Relaxed structures: amorphous SiO2/HfO2 with an oxide layer of 50% Ga and 50% P

Each slab has the added oxide between SiO2 below and HfO2 above. Learned potentials melted, quenched and relaxed it. DFT then relaxed only its middle, for up to 12 steps.

A slab (Ga4Hf24O112P4Si24), relaxed in r2SCAN:
168
Lattice="10.5 0 0 0 10.5 0 0 0 29" pbc="T T F"
O 7.251 0.693 5.028
O 4.544 0.043 5.112
O 0.292 7.362 5.059
O 9.718 9.804 5.144
O 1.915 9.595 5.184
O 3.735 7.748 5.253
O 5.562 2.706 5.502
O 0.119 4.393 5.477
Si 0.486 8.895 5.629
Si 3.477 9.357 5.634
Si 5.759 1.071 5.665
Si 8.717 0.44 5.76
O 9.642 1.796 5.759
O 4.323 5.068 5.759
Si 0.344 5.976 5.956
Si 3.5 6.407 6.215
Si 5.507 4.121 6.374
O 1.92 6.02 6.433
Si 10.071 3.192 6.471
O 6.832 5.11 6.506
O 9.479 6.137 6.885
O 8.721 3.647 7.236
O 8.28 10.356 7.232
O 5.866 0.78 7.262
O 0.529 8.757 7.263
O 3.595 9.379 7.263
Si 8.234 5.179 7.373
O 4.152 6.838 7.642
O 6.113 8.684 7.648
O 0.654 3.058 7.687
O 5.189 3.599 7.882
Si 6.819 10.139 7.915
Si 4.563 8.34 8.067
O 0.574 0.648 8.259
Si 0.458 9.596 8.635
Si 0.423 2.083 8.959
O 8.104 5.491 8.986
O 9.653 9.11 9.441
Si 5.071 3.829 9.488
O 6.958 10.11 9.501
O 4.261 8.837 9.568
O 1.736 9.298 9.58
O 9.473 2.146 9.667
O 5.36 5.407 9.814
O 3.497 0.885 10.01
O 3.599 3.553 10.073
O 1.43 2.373 10.164
Si 3.136 9.81 10.224
O 5.957 2.693 10.272
Si 8.545 5.558 10.573
Si 2.928 2.243 10.725
O 9.46 6.891 10.838
Si 9.442 8.504 10.921
Si 6.643 9.404 10.93
O 5.973 7.898 11.005
O 9.352 4.266 11.119
Si 5.748 6.274 11.139
Si 9.307 2.633 11.22
O 7.215 5.683 11.498
Si 6.338 1.813 11.604
O 8.097 9.098 11.578
O 5.976 0.198 11.662
O 7.901 2.074 11.754
O 3.091 9.618 11.802
O 0.066 9.204 11.88
O 10.406 1.954 12.191
O 4.579 5.922 12.228
O 3.093 2.228 12.366
Ga 1.745 8.861 12.663
O 5.596 2.381 12.93
Ga 10.207 0.353 12.971
O 2.261 7.182 13.008
Si 3.703 6.655 13.405
Si 4.161 2.14 13.63
O 8.691 0.47 13.889
O 4.732 7.781 13.935
O 1.041 10.007 14.005
O 8.01 6.55 14.11
O 10.381 7.386 14.334
O 4.042 0.784 14.492
O 3.358 5.667 14.722
O 4.021 3.332 14.782
P 9.297 6.457 14.895
O 9.818 5.013 14.985
Hf 6.276 7.319 14.99
O 5.738 5.192 15.23
O 6.874 9.163 15.225
P 4.328 4.685 15.502
Hf 7.956 0.163 15.582
Hf 0.569 8.823 15.619
Ga 3.664 0.146 16.113
O 2.549 9.188 16.05
O 6.61 1.817 16.163
O 0.993 2.671 16.255
O 8.979 7.028 16.312
O 9.587 9.809 16.285
Ga 10.181 3.959 16.415
O 8.805 2.778 16.709
O 5.42 7.49 16.738
O 3.982 4.62 16.987
O 3.043 1.583 17.209
O 0.992 7.545 17.227
P 7.496 2.258 17.325
P 1.581 1.98 17.494
Hf 2.944 8.142 17.835
O 0.815 0.714 17.896
O 0.015 5.041 17.862
O 4.205 9.938 17.853
O 7.841 0.855 17.952
Hf 9.716 6.969 18.228
O 6.928 3.235 18.336
O 7.811 6.001 18.284
Hf 6.051 6.99 18.489
O 1.607 2.967 18.665
O 4.039 6.741 18.761
O 9.543 8.781 19.112
Hf 4.164 0.883 19.346
O 4.329 2.801 19.275
O 6.724 8.549 19.29
Hf 3.997 4.706 19.361
O 1.992 8.662 19.386
Hf 0.496 4.277 19.731
Hf 7.838 4.514 19.692
Hf 0.644 10.093 19.655
Hf 7.766 10.157 19.653
O 9.321 3.266 19.834
O 5.881 5.426 19.988
O 6.01 0.638 20.128
O 2.275 5.318 20.085
O 9.556 5.879 20.096
O 9.46 0.594 20.236
O 2.365 0.714 20.173
O 0.666 4.608 21.791
O 4.166 4.606 21.789
O 7.663 4.609 21.792
O 0.668 9.859 21.788
O 4.165 9.855 21.79
O 7.663 9.858 21.787
O 0.666 1.885 21.984
O 4.165 1.882 21.984
O 7.665 1.885 21.983
O 0.664 7.134 21.982
O 4.165 7.131 21.984
O 7.664 7.133 21.983
Hf 2.414 0.768 22.275
Hf 5.915 0.768 22.274
Hf 9.415 0.771 22.271
Hf 2.414 6.017 22.272
Hf 5.914 6.017 22.275
Hf 9.414 6.019 22.275
Hf 0.666 3.354 23.375
Hf 4.166 3.353 23.373
Hf 7.665 3.353 23.374
Hf 0.666 8.604 23.371
Hf 4.165 8.601 23.373
Hf 7.665 8.604 23.371
O 2.416 4.645 23.746
O 5.913 4.644 23.747
O 9.415 4.647 23.747
O 2.414 9.894 23.747
O 5.915 9.895 23.746
O 9.414 9.897 23.74
O 2.415 2.204 23.801
O 5.916 2.204 23.8
O 9.415 2.205 23.799
O 2.414 7.453 23.797
O 5.915 7.454 23.8
O 9.415 7.456 23.799

A slab (Ga4Hf24O112P4Si24), relaxed in r2SCAN:
168
Lattice="10.5 0 0 0 10.5 0 0 0 29" pbc="T T F"
O 6.674 5.241 5.019
O 9.338 4.465 5.159
O 8.583 6.984 5.248
O 5.724 2.921 5.263
O 5.652 0.36 5.392
O 0.932 2.723 5.535
O 3.814 4.537 5.474
O 0.122 8.522 5.49
O 7.84 9.416 5.487
Si 8.158 5.497 5.648
O 5.369 8.294 5.639
O 1.144 0.239 5.733
Si 5.435 4.437 5.718
O 3.397 1.702 5.826
O 3.029 6.829 5.855
Si 9.041 8.372 5.905
Si 5.002 1.686 6.009
Si 0.051 3.935 6.113
Si 6.322 9.556 6.053
Si 1.845 1.586 6.236
O 1.177 5.092 6.335
Si 1.333 9.261 6.337
Si 2.759 5.348 6.437
O 2.973 9.179 6.38
Si 4.019 7.942 6.471
O 5.596 4.886 7.28
O 8.157 5.403 7.276
O 9.838 3.473 7.508
O 8.956 8.503 7.526
O 5.412 1.902 7.554
O 6.14 9.698 7.671
O 1.737 1.59 7.856
O 4.577 7.365 7.907
O 0.969 8.95 7.894
O 3.217 5.222 8.019
Si 8.679 4.283 8.326
Si 4.744 5.787 8.333
Si 9.995 9.21 8.539
O 9.903 0.354 8.589
O 7.448 3.324 8.784
Si 6.174 2.298 8.947
Si 0.88 0.985 9.104
Si 5.876 10.012 9.21
O 6.69 0.872 9.515
O 9.315 5.053 9.596
O 4.324 10.382 9.555
O 5.232 6.017 9.849
O 0.532 2.254 10.014
O 5.01 2.874 9.969
O 6.198 8.646 10.029
O 9.787 8.655 9.999
O 1.82 10.397 10.014
Si 3.231 9.721 10.546
Si 5.209 7.487 10.62
O 3.679 8.112 10.607
O 2.612 3.269 11.234
Si 9.646 5.34 11.152
Si 1.012 2.877 11.421
Si 4.214 3.093 11.37
O 10.473 6.704 11.452
Si 9.916 8.234 11.538
O 8.043 0.898 11.672
O 0.08 4.17 11.734
O 8.184 5.526 11.903
O 5.933 7.116 12.042
O 3.439 10.054 12.14
O 4.998 4.209 12.24
O 8.41 8.138 12.152
O 0.299 9.242 12.412
O 4.429 1.836 12.505
Si 7.472 6.879 12.473
O 0.732 1.831 12.576
P 7.685 0.776 13.074
Si 3.735 0.585 13.343
O 6.796 10.117 13.511
Hf 0.492 0.203 13.732
O 7.146 2.224 13.722
Ga 5.593 3.269 13.658
O 8.944 0.792 14.038
O 7.491 6.753 14.133
O 2.406 0.68 14.242
O 4.735 0.453 14.677
O 8.605 4.598 14.824
O 6.126 4.813 14.895
O 4.418 3.06 15.037
Hf 8.779 2.594 15.126
P 7.46 5.576 15.131
Ga 6.03 9.667 15.184
O 4.788 8.287 15.292
O 0.2 1.903 15.402
O 0.162 9.608 15.354
O 3.529 6.188 15.61
Ga 3.871 1.575 16.049
Ga 4.409 4.645 15.974
P 3.85 7.558 16.254
O 2.387 2.672 16.394
O 2.515 8.31 16.432
O 7.248 9.543 16.443
O 7.501 6.114 16.531
O 7.652 2.29 16.553
P 1.012 2.141 16.726
Hf 0.857 9.222 17.07
O 1.234 0.768 17.422
O 4.399 0.773 17.543
O 0.164 3.16 17.462
O 4.475 7.381 17.631
O 4.483 4.22 17.659
O 9.811 8.025 17.817
O 9.322 0.524 18.125
Hf 8.056 9.375 18.224
O 8.599 4.105 18.523
Hf 7.849 2.108 18.571
Hf 7.771 5.929 18.607
O 6.932 7.847 18.928
O 6.858 0.269 19.034
O 1.169 9.306 19.212
O 6.138 2.632 19.349
O 0.907 5.756 19.299
Hf 4.924 0.74 19.449
Hf 10.492 3.975 19.526
O 6.178 5.517 19.538
Hf 4.677 4.071 19.572
Hf 5.022 7.454 19.608
Hf 0.153 0.622 19.689
Hf 0.116 7.556 19.711
O 1.1 2.357 19.762
O 4.255 9.32 19.979
O 9.124 2.208 20.133
O 3.776 2.304 20.113
O 3.783 5.912 20.116
O 9.039 6.161 20.102
O 9.202 9.284 20.125
O 5.07 0.588 21.742
O 10.322 0.597 21.746
O 5.064 4.091 21.737
O 10.315 4.106 21.743
O 5.072 7.587 21.744
O 10.323 7.611 21.753
O 2.541 0.595 21.938
O 7.791 0.596 21.942
O 2.535 4.095 21.93
O 7.787 4.101 21.936
O 2.542 7.597 21.941
O 7.793 7.6 21.948
Hf 3.651 2.345 22.218
Hf 8.901 2.35 22.223
Hf 3.655 5.844 22.22
Hf 8.905 5.85 22.233
Hf 3.656 9.345 22.225
Hf 8.909 9.35 22.237
Hf 1.068 0.599 23.331
Hf 6.317 0.593 23.329
Hf 1.067 4.098 23.326
Hf 6.313 4.094 23.325
Hf 1.073 7.6 23.336
Hf 6.318 7.592 23.333
O 2.211 2.349 23.748
O 5.016 2.345 23.695
O 7.458 2.346 23.748
O 10.267 2.357 23.697
O 2.217 5.844 23.747
O 5.02 5.837 23.698
O 10.274 5.854 23.706
O 5.021 9.341 23.703
O 10.273 9.358 23.717
O 7.463 5.843 23.757
O 2.216 9.35 23.753
O 7.463 9.346 23.759

A slab (Ga4Hf24O112P4Si24), relaxed in r2SCAN:
168
Lattice="10.5 0 0 0 10.5 0 0 0 29" pbc="T T F"
O 9.456 5.36 5.067
O 6.75 5.894 5.088
O 4.896 7.964 5.063
O 4.37 0.25 5.363
O 1.628 4.806 5.449
O 0.571 7.324 5.363
O 4.18 5.397 5.521
O 2.514 9.02 5.464
Si 5.356 6.507 5.682
O 6.089 2.103 5.83
O 3.513 2.834 5.808
Si 0.357 5.767 5.802
Si 4.083 9.208 5.787
O 0.042 10.028 5.817
Si 8.049 5.33 5.894
Si 1.043 8.726 6.024
Si 3.06 4.377 6.122
Si 4.574 1.642 6.181
O 7.927 3.803 6.402
O 8.487 1.21 6.599
Si 7.349 2.369 6.81
Si 9.803 0.37 7.021
O 8.207 6.273 7.214
O 5.62 6.753 7.264
O 0.142 5.611 7.423
O 4.476 9.098 7.368
O 1.114 8.47 7.616
O 0.369 1.413 7.726
O 2.906 4.525 7.745
O 4.504 1.344 7.786
O 9.441 9.755 8.15
Si 4.758 7.742 8.202
O 6.78 2.412 8.347
Si 9.351 6.058 8.328
O 3.315 7.041 8.368
Si 0.017 8.71 8.774
Si 5.496 1.741 9.006
Si 2.9 5.616 8.989
O 9.726 7.373 9.208
Si 0.831 1.025 9.316
O 9.118 4.715 9.272
O 5.354 7.901 9.671
O 5.941 0.419 9.815
O 2.406 1.042 9.807
O 0.592 9.9 9.794
O 0.003 2.265 10.005
O 4.098 5.154 9.953
O 1.614 5.894 9.998
O 5.108 2.815 10.121
Si 9.637 3.61 10.376
O 3.35 9.191 10.915
Si 4.315 3.916 10.958
Si 4.723 8.305 11.117
Si 2.94 0.269 11.171
O 8.38 3.012 11.226
Si 5.825 0.299 11.431
O 0.02 4.44 11.423
O 2.95 3.25 11.459
Si 0.977 5.725 11.512
O 5.914 9.222 11.729
O 4.335 0.843 11.825
O 10.425 6.968 11.965
O 4.471 7.057 12.092
O 7.006 1.037 12.224
O 1.762 0.483 12.256
O 5.1 4.502 12.273
Si 8.325 1.926 12.412
O 9.673 1.03 12.547
O 2 5.526 12.732
Ga 2.481 3.795 13.096
Si 5.169 5.938 13.054
Si 0.661 1.174 13.187
O 6.694 6.317 13.382
P 10.113 7.596 13.368
O 8.757 8.338 13.395
O 0.896 2.791 13.489
O 0.759 8.556 13.626
O 8.153 2.699 13.867
Ga 7.099 7.858 14.177
O 5.598 8.952 14.198
O 10.008 6.477 14.433
O 4.383 5.811 14.49
O 3.296 3.039 14.606
O 0.853 0.671 14.731
O 3.241 9.51 14.806
O 8.063 0.529 15.091
Ga 1.476 9.237 15.213
P 7.983 2.061 15.279
P 4.665 9.342 15.348
Hf 1.374 2.693 15.572
O 1.623 4.825 15.713
O 6.643 2.523 15.835
O 5.117 0.202 15.896
Ga 0.536 6.328 15.934
O 2.045 7.368 16.017
O 7.399 8.065 16.039
Hf 4.554 2.213 16.129
O 9.198 2.502 16.134
Hf 3.417 5.833 16.162
O 10.459 9.137 16.261
O 4.73 8.225 16.424
Hf 8.631 9.58 16.393
O 2.661 1.569 16.497
O 3.925 3.906 17.156
O 0.841 3.136 17.514
O 10.071 6.526 17.504
O 8.321 0.504 17.801
O 7.345 5.846 17.785
Hf 6.162 7.406 17.849
O 4.447 6.283 17.928
O 4.441 1.514 18.156
Hf 9.745 2.034 18.207
O 0.956 0.828 18.302
O 8.541 8.398 18.421
Hf 2.557 2.429 18.466
P 9.744 7.398 18.697
O 6.086 9.191 18.904
O 0.377 8.3 19.149
O 9.064 3.517 19.188
O 3.072 9.185 19.289
Hf 4.608 4.887 19.44
Hf 4.558 0.017 19.465
O 6.136 3.756 19.481
Hf 7.737 4.922 19.479
Hf 1.343 9.998 19.644
Hf 7.799 10.249 19.61
O 2.897 3.958 19.657
O 9.342 6.496 19.877
O 9.553 0.836 20.012
O 6.114 6.435 19.99
O 6.325 0.956 20.077
O 2.747 1.116 20.083
O 0.943 5.162 21.666
O 4.45 5.163 21.668
O 7.944 5.159 21.669
O 0.943 10.412 21.665
O 4.453 10.412 21.667
O 7.944 10.41 21.67
O 0.942 2.435 21.858
O 4.445 2.437 21.86
O 7.942 2.435 21.866
O 0.945 7.687 21.857
O 4.447 7.687 21.861
O 7.945 7.686 21.863
Hf 2.695 1.323 22.149
Hf 2.696 6.573 22.149
Hf 6.194 1.319 22.154
Hf 9.692 1.32 22.152
Hf 6.196 6.57 22.153
Hf 9.694 6.571 22.151
Hf 0.944 3.907 23.247
Hf 4.445 3.906 23.25
Hf 0.946 9.156 23.248
Hf 4.448 9.156 23.25
Hf 7.944 3.906 23.253
Hf 7.947 9.155 23.252
O 2.693 5.199 23.619
O 6.194 5.197 23.626
O 9.693 5.199 23.623
O 2.696 10.449 23.618
O 6.195 10.446 23.628
O 9.695 10.448 23.625
O 2.693 2.759 23.673
O 6.192 2.756 23.68
O 9.695 2.758 23.677
O 2.696 8.009 23.675
O 6.196 8.005 23.679
O 9.698 8.008 23.675

A slab (Ga4Hf24O112P4Si24), relaxed in r2SCAN:
168
Lattice="10.5 0 0 0 10.5 0 0 0 29" pbc="T T F"
O 3.771 7.743 5.002
O 9.585 5.311 5.106
O 9.465 2.635 5.229
O 9.933 0.17 5.28
O 1.26 6.575 5.279
O 5.697 9.625 5.283
O 1.648 9.165 5.38
O 7.476 1.032 5.643
Si 2.315 7.725 5.698
O 9.752 8.157 5.659
Si 10.224 6.617 5.844
O 6.062 6.858 5.773
Si 5.131 8.196 5.789
Si 9.016 1.282 5.996
O 4.958 1.707 5.979
Si 9.757 3.975 6.034
Si 0.182 9.459 5.996
Si 6.038 0.501 6.105
O 5.662 4.224 6.347
O 0.708 3.971 6.751
Si 4.71 3.021 6.917
O 3.136 3.356 6.945
Si 5.891 5.716 6.947
O 8.655 4.036 7.222
O 2.402 7.455 7.308
O 9.818 6.382 7.415
O 4.741 8.423 7.36
O 9.345 1.273 7.617
O 0.458 9.829 7.572
O 6.136 0.165 7.665
Si 1.774 3.389 7.816
O 4.539 5.926 7.839
O 7.151 5.95 7.936
Si 8.667 5.42 8.056
Si 3.788 7.325 8.115
O 1.317 1.88 8.247
Si 0.189 0.711 8.406
O 5.104 2.772 8.462
O 2.028 4.314 9.105
Si 5.91 0.039 9.245
O 9.201 5.176 9.549
O 3.524 7.81 9.627
O 4.306 10.365 9.607
O 0.045 0.329 9.943
O 6.662 9.234 9.882
O 6.514 1.367 9.981
Si 5.636 2.744 9.998
O 6.24 4.274 9.988
Si 3.638 9.181 10.515
Si 2.248 4.606 10.683
O 6.036 6.801 10.728
O 3.786 5.23 10.85
Si 5.437 5.318 10.944
Si 9.812 5.576 10.974
O 2.151 9.556 11.05
O 0.934 5.51 11.086
Si 6.249 8.344 11.181
O 9.392 7.081 11.325
Si 0.715 10.292 11.311
O 4.782 2.677 11.373
O 2.03 3.241 11.507
O 4.771 8.869 11.673
O 8.968 4.633 12.01
O 10.047 9.434 12.023
O 0.905 1.018 12.314
O 7.454 8.485 12.297
O 6.093 4.845 12.383
Si 9.071 8.223 12.385
Si 1.705 2.325 12.816
Si 7.584 4.492 12.917
Ga 4.332 3.183 13.091
O 7.741 2.89 13.281
O 3.074 1.958 13.54
O 3.238 4.805 13.524
O 0.613 3.05 13.807
Ga 9.404 2.878 13.891
O 9.566 7.772 13.9
O 7.853 5.429 14.177
O 4.903 6.462 14.354
O 5.08 3.894 14.739
P 4.151 5.155 14.708
Ga 6.053 7.384 15.419
P 9.207 7.862 15.419
O 7.728 8.228 15.458
O 5.02 8.903 15.497
O 8.948 3.436 15.689
Ga 8.105 5.166 15.96
O 3.403 5.393 16.052
O 9.527 6.474 16.089
O 10.082 8.893 16.103
O 3.66 0.366 16.328
O 6.259 0.496 16.297
O 10.018 1.314 16.26
P 4.993 10.147 16.358
O 6.581 6.01 16.507
P 9.53 2.603 16.891
O 0.081 3.458 17.583
Hf 0.025 10.262 17.619
O 1.809 9.327 17.85
O 8.346 2.236 17.852
O 5.062 9.714 17.922
O 8.302 4.772 17.95
Hf 3.317 5.794 18.054
O 4.88 7.136 18.131
O 8.492 10.091 18.132
O 4.986 4.607 18.232
O 1.38 6.625 18.159
O 1.34 1.315 18.263
Hf 3.148 0.481 18.419
Hf 6.761 0.621 18.383
O 4.884 1.716 18.366
O 8.366 7.239 18.392
Hf 9.992 5.956 18.468
Hf 6.582 5.872 18.57
O 2.752 4.211 19.19
O 10.398 9.524 19.535
Hf 1.19 2.915 19.593
Hf 4.802 3.202 19.635
Hf 1.555 8.244 19.596
Hf 8.415 3.325 19.721
Hf 4.937 8.435 19.692
Hf 8.492 8.692 19.705
O 10.167 4.486 19.837
O 6.641 9.673 19.832
O 3.241 9.597 19.896
O 6.808 1.872 20.031
O 6.694 4.384 19.987
O 3.062 1.869 20.116
O 3.217 7.007 20.061
O 10.2 7.136 20.129
O 9.986 1.925 20.154
O 6.547 7.14 20.18
O 1.384 3.01 21.773
O 4.89 3.009 21.767
O 8.388 3.01 21.77
O 1.389 8.261 21.784
O 4.891 8.262 21.784
O 8.392 8.264 21.785
O 1.388 0.483 21.971
O 4.889 0.482 21.97
O 8.389 0.483 21.978
O 1.39 5.735 21.971
O 4.89 5.735 21.967
O 8.389 5.738 21.972
Hf 3.139 1.599 22.254
Hf 6.638 1.598 22.255
Hf 10.138 1.601 22.259
Hf 3.14 6.852 22.264
Hf 6.639 6.853 22.264
Hf 10.14 6.853 22.265
Hf 1.388 4.264 23.358
Hf 4.889 4.262 23.352
Hf 8.387 4.262 23.356
Hf 1.389 9.517 23.366
Hf 4.888 9.516 23.367
Hf 8.389 9.515 23.37
O 3.14 2.971 23.723
O 6.637 2.968 23.724
O 10.135 2.97 23.731
O 3.139 8.223 23.738
O 6.64 8.22 23.739
O 10.142 8.223 23.741
O 3.138 0.166 23.788
O 6.635 0.164 23.791
O 10.14 0.166 23.792
O 3.14 5.411 23.785
O 6.636 5.41 23.785
O 10.138 5.411 23.785

A slab (Ga4Hf24O112P4Si24), relaxed in r2SCAN:
168
Lattice="10.5 0 0 0 10.5 0 0 0 30" pbc="T T F"
O 0.125 0.099 5.475
O 0.422 7.996 5.532
O 2.744 9.601 5.682
O 8.546 9.056 5.778
O 8.246 1.367 5.899
Si 1.164 9.407 5.94
O 8.871 6.288 6.042
O 7.656 3.997 6.083
Si 9.131 0.048 6.181
Si 9.46 7.758 6.262
O 4.395 0.877 6.631
O 6.388 6.367 6.619
O 4.925 8.612 6.696
Si 7.702 5.45 6.818
Si 7.792 2.586 6.889
Si 3.871 9.848 6.866
O 3.899 6.18 7.339
O 3.931 3.467 7.443
Si 5.206 7.167 7.379
O 6.352 2.299 7.542
O 1.158 9.436 7.552
Si 4.771 2.083 7.675
O 9.299 10.493 7.811
O 9.624 7.905 7.898
O 8.867 2.793 8.1
Si 3.706 4.853 8.275
O 7.91 5.144 8.423
Si 10.282 9.322 8.358
O 3.472 9.816 8.454
O 5.641 7.363 8.944
O 2.251 5.004 8.973
O 4.45 1.598 9.188
Si 8.786 3.986 9.211
O 4.866 4.867 9.393
O 10.196 4.73 9.537
Si 3.779 0.241 9.735
O 10.323 9.498 9.97
O 1.256 2.858 10.139
Si 1.2 4.466 10.053
Si 5.257 6.268 10.113
O 2.428 0.579 10.521
O 8.214 3.36 10.587
O 8.438 0.685 10.845
O 3.91 6.791 10.856
O 4.795 10.195 10.875
O 6.443 5.798 11.104
Si 1.591 1.746 11.237
Si 9.771 10.364 11.234
O 1.705 5.196 11.428
O 6.209 1.924 11.454
Si 7.828 2.064 11.489
O 9.057 6.298 11.614
O 1.516 7.711 11.679
O 0.294 0.978 11.785
Si 2.61 6.534 11.793
Si 5.403 0.651 12.039
Si 7.54 6.453 12.079
O 7.093 7.996 12.122
Ga 10.377 7.331 12.282
O 2.314 2.565 12.427
O 9.575 9.261 12.443
O 6.469 10.316 12.886
O 8.349 2.18 13.023
O 4.32 1.149 13.11
O 3.217 6.447 13.299
Si 6.615 8.822 13.419
O 7.356 5.917 13.648
Si 3.057 1.936 13.709
O 5.196 8.225 13.922
O 10.118 7.473 14.082
Si 9.431 8.92 14.144
O 6.325 3.752 14.21
Si 4.181 7.064 14.434
O 2.099 0.959 14.476
Ga 7.398 2.307 14.518
O 7.83 8.836 14.491
O 3.613 3.164 14.703
P 6.555 5.159 14.745
O 5.17 5.827 14.894
O 10.126 10.02 15.011
O 6.344 0.979 15.233
Ga 0.966 0.447 15.743
O 3.309 7.549 15.685
O 7.285 5.19 16.068
P 3.875 3.003 16.235
O 4.125 1.423 16.328
O 8.084 2.649 16.254
P 5.497 0.658 16.439
O 10.422 1.864 16.405
O 5.089 9.703 16.39
O 5.158 3.604 16.738
Ga 3.448 8.946 16.786
O 2.612 3.333 16.964
O 2.065 10.159 17
P 9.075 1.741 17.078
O 8.647 0.293 17.273
O 6.142 1.032 17.779
Hf 6.998 4.007 17.897
O 8.849 2.407 18.475
O 5.967 5.601 18.477
O 3.5 8.516 18.603
O 0.857 5.136 18.728
O 8.456 5.19 18.715
O 6.211 8.584 18.713
O 0.924 1.666 18.814
O 8.7 8.515 18.819
O 3.419 1.609 18.916
O 3.348 5.186 18.863
O 1.012 8.573 18.866
Hf 7.449 10.157 18.893
Hf 2.141 3.422 19.056
Hf 2.021 10.462 19.122
Hf 2.015 6.802 19.204
Hf 7.37 6.932 19.198
O 5.916 3.317 19.613
Hf 9.921 5.052 20.249
Hf 4.801 5.165 20.184
Hf 4.784 8.666 20.239
O 5.912 0.014 20.271
Hf 4.806 1.712 20.268
Hf 9.997 1.792 20.305
Hf 10.091 8.617 20.299
O 8.593 0.045 20.534
O 0.739 3.433 20.568
O 0.634 6.817 20.628
O 5.927 6.913 20.623
O 0.595 10.419 20.564
O 3.514 3.437 20.728
O 3.4 6.962 20.709
O 3.385 10.267 20.704
O 8.726 3.397 20.813
O 8.651 6.851 20.766
O 4.567 1.656 22.383
O 9.82 1.657 22.395
O 4.568 5.163 22.388
O 9.819 5.16 22.396
O 4.567 8.655 22.385
O 9.82 8.654 22.395
O 2.041 1.656 22.581
O 7.292 1.657 22.585
O 2.038 5.16 22.576
O 7.293 5.158 22.585
O 2.037 8.653 22.582
O 7.292 8.657 22.588
Hf 3.157 3.408 22.863
Hf 8.41 3.407 22.876
Hf 3.158 6.907 22.868
Hf 8.41 6.909 22.879
Hf 3.155 10.405 22.865
Hf 8.408 10.407 22.877
Hf 0.575 1.655 23.976
Hf 5.818 1.656 23.97
Hf 0.576 5.156 23.977
Hf 5.822 5.157 23.973
Hf 0.573 8.654 23.98
Hf 5.817 8.656 23.974
O 4.525 3.408 24.337
O 4.524 6.916 24.346
O 4.524 10.408 24.338
O 9.781 10.408 24.349
O 1.722 3.409 24.392
O 6.966 3.407 24.397
O 9.779 3.407 24.35
O 1.722 6.902 24.399
O 6.965 6.905 24.401
O 9.777 6.913 24.356
O 1.723 10.404 24.398
O 6.966 10.407 24.401
